Relaxed structures from a DFT study of these cases:
- (dimethylamino)trimethylsilane adsorbed on amorphous Al2O3 with 7.2 F per nm²
- the reaction F* + SiMe3(NMe2) → NMe2* + SiMe3F (SiMe3(NMe2) = (dimethylamino)trimethylsilane) on amorphous Al2O3 with 7.2 F per nm²
- the reaction SiMe3(NMe2) → SiMe3* + NMe2* (SiMe3(NMe2) = (dimethylamino)trimethylsilane) on amorphous Al2O3 with 7.2 F per nm²

They can include metastable forms and reference structures, such as a clean host or a free molecule. Learned potentials proposed many of the starting structures, and made any amorphous part.

A slab (Al36C5F8H21NO53Si), relaxed in r2SCAN+rVV10 with the first 52 atoms held:
125
Lattice="10.3634 0 0 -0.0736 10.699 0 0 0 32.5" pbc="T T F"
H 0.559 4.656 6
H 9.607 0.713 6.198
H 5.632 10.403 6.731
O 0.467 5.129 6.828
O 9.748 10.666 6.761
H 9.216 6.821 7.071
O 5.081 10.394 7.52
H 5.85 3.325 7.611
H 1.074 0.032 7.696
O 8.667 6.339 7.703
O 9.895 2.857 7.856
O 7.309 9.059 7.923
O 7.394 1.112 8.008
O 5.21 2.731 8.013
O 2.407 3.369 8.13
Al 9.449 4.684 8.081
Al 1.776 5.05 8.104
O 2.843 6.349 8.106
Al 8.641 10.293 8.097
O 1.708 0.529 8.281
Al 1.059 2.227 8.485
Al 5.694 1.061 8.626
O 7.882 4.029 8.639
O 9.609 8.793 8.656
Al 8.473 2.212 8.85
Al 5.698 9.097 8.78
Al 8.071 7.672 8.858
O 3.776 9.044 9.201
Al 3.864 3.176 9.336
O 0.419 4.942 9.326
O 9.387 0.712 9.424
Al 3.141 7.388 9.432
O 4.031 1.361 9.509
O 6.329 7.542 9.528
Al 2.936 10.63 9.5
O 5.972 10.427 9.972
Al 6.879 4.149 10.114
O 0.801 2.328 10.245
O 5.134 4.168 10.174
Al 10.305 8.272 10.16
O 1.593 7.613 10.329
O 9.011 7.104 10.36
O 7.605 2.534 10.503
O 2.728 4.054 10.619
Al 0.226 0.58 10.739
O 4.096 6.629 10.674
Al 0.954 4.024 10.781
O 1.936 10.629 10.955
O 7.274 5.504 11.122
Al 5.875 6.843 11.183
O 9.971 9.604 11.252
Al 4.009 4.947 11.604
Al 8.88 5.941 11.698
Al 5.886 10.092 11.683
O 10.073 4.613 11.886
Al 8.135 1.833 12.042
Al 1.989 7.239 12.042
O 9.815 1.265 12.23
O 6.329 8.379 12.211
O 7.021 0.549 12.47
O 2.481 5.628 12.531
O 5.213 5.707 12.648
O 0.309 7.432 12.657
Al 2.604 10.429 12.689
O 4.459 10.56 12.661
Al 10.07 9.14 12.902
O 2.77 8.527 12.983
O 8.059 3.249 13.089
O 2.312 1.422 13.344
O 5.234 2.497 13.301
O 8.609 5.889 13.52
O 0.901 10.177 13.587
Al 9.566 4.261 13.705
Al 0.457 1.202 13.76
Al 5.765 0.697 13.943
F 0.452 3.012 13.897
O 8.822 8.488 13.909
Al 7.04 8.502 13.965
Al 3.631 2.333 14.051
Al 6.657 3.167 14.188
Al 2.254 5.221 14.268
Al 9.964 6.964 14.349
Al 5.111 5.938 14.383
O 0.543 5.43 14.479
O 3.24 3.89 14.579
Al 2.745 8.145 14.726
O 6.562 9.994 14.707
O 6.472 7.047 14.787
O 3.453 6.526 14.864
O 6.873 1.679 15.049
O 6.17 4.644 15.013
F 4.297 1.058 15.078
O 9.551 1.182 15.058
Al 7.671 5.648 15.186
F 1.041 7.875 15.163
O 8.686 4.079 15.38
Al 7.944 0.366 15.711
F 3.385 9.323 15.662
F 8.969 6.706 15.844
Al 9.35 2.61 16.172
F 8.417 9.651 16.472
F 0.443 3.024 16.864
H 6.44 2.688 17.228
H 6.893 6.779 17.247
N 8.244 1.581 17.318
H 7.71 5.157 17.443
H 9.972 0.505 17.917
C 7.117 5.947 17.923
C 7.057 2.169 17.96
H 9.387 8.279 18.065
H 6.176 5.495 18.239
H -0.032 6.8 18.289
C 9.081 0.945 18.363
H 6.447 1.39 18.429
H 7.348 2.876 18.746
C 9.643 7.494 18.78
H 8.523 0.146 18.857
H 9.39 1.68 19.112
Si 8.13 6.606 19.359
H 10.169 7.944 19.625
H 9.156 4.481 20.066
F 7.179 7.658 20.116
C 8.516 5.229 20.542
H 7.611 4.728 20.89
H 9.048 5.605 21.419
